Orthorhombic Mg4AsPS from first principles

This crystal was built from Mg4As2Se (P4/mmm; itself a randomly generated crystal) by replacing Se by S, then replacing 50% of the As by P in an ordered pattern.

Method
VASP relaxed the cell in PBEsol, with PBE PAW potentials (Mg, P, S, As), a 370 eV cutoff, Gaussian smearing of 0.1 eV. A copy was also relaxed with the machine-learned potential SevenNet-l3i5.

Computing times, on virtual CPUs of a shared server
Method | k-points | One run
PBEsol (VASP) | 7×7×8 | 2.7 min on 1 CPU
r2SCAN (VASP) | 7×7×8 | 2.3 min on 6 CPUs
SevenNet-l3i5 | n/a | under 1 s on 1 CPU
One run is the wall time to compute the 7-atom cell from scratch, at fixed geometry with those k-points, plus any analysis of its bands, orbitals and charges, which differs between methods.

A machine-learned potential finds that this structure, once disturbed, distorts and gains at least 26 meV per atom. The density of states is a broadened average over interpolated bands, and can be 20% or more from the value at the Fermi level itself. The formation energy's elemental references include orthorhombic P and the S8 molecule.

Structure
data_Mg4AsPS
_symmetry_space_group_name_H-M 'Pmmm'
_symmetry_Int_Tables_number 47
_cell_length_a 5.189
_cell_length_b 5.305
_cell_length_c 5.315
_cell_angle_alpha 90
_cell_angle_beta 90
_cell_angle_gamma 90
loop_
_atom_site_label
_atom_site_fract_x
_atom_site_fract_y
_atom_site_fract_z
Mg1 0 0 0.5
Mg2 0.5 0.5 0.5
Mg3 0.5 0 0
Mg4 0 0.5 0
P1 0.5 0 0.5
As1 0.5 0.5 0
S1 0 0.5 0.5

Properties
Formation energy (eV/atom): PBEsol gives −0.572, SevenNet-l3i5 gives −0.623
Volume per atom (Å³): PBEsol gives 20.91, SevenNet-l3i5 gives 20.94
Density of states within 0.4 eV of E_F (states/eV per atom): PBEsol gives 0.37

It has no band gap in PBEsol, and the states at the Fermi level are mainly As p and P p.

Stability
At 0 K, PBEsol finds it unstable against strain.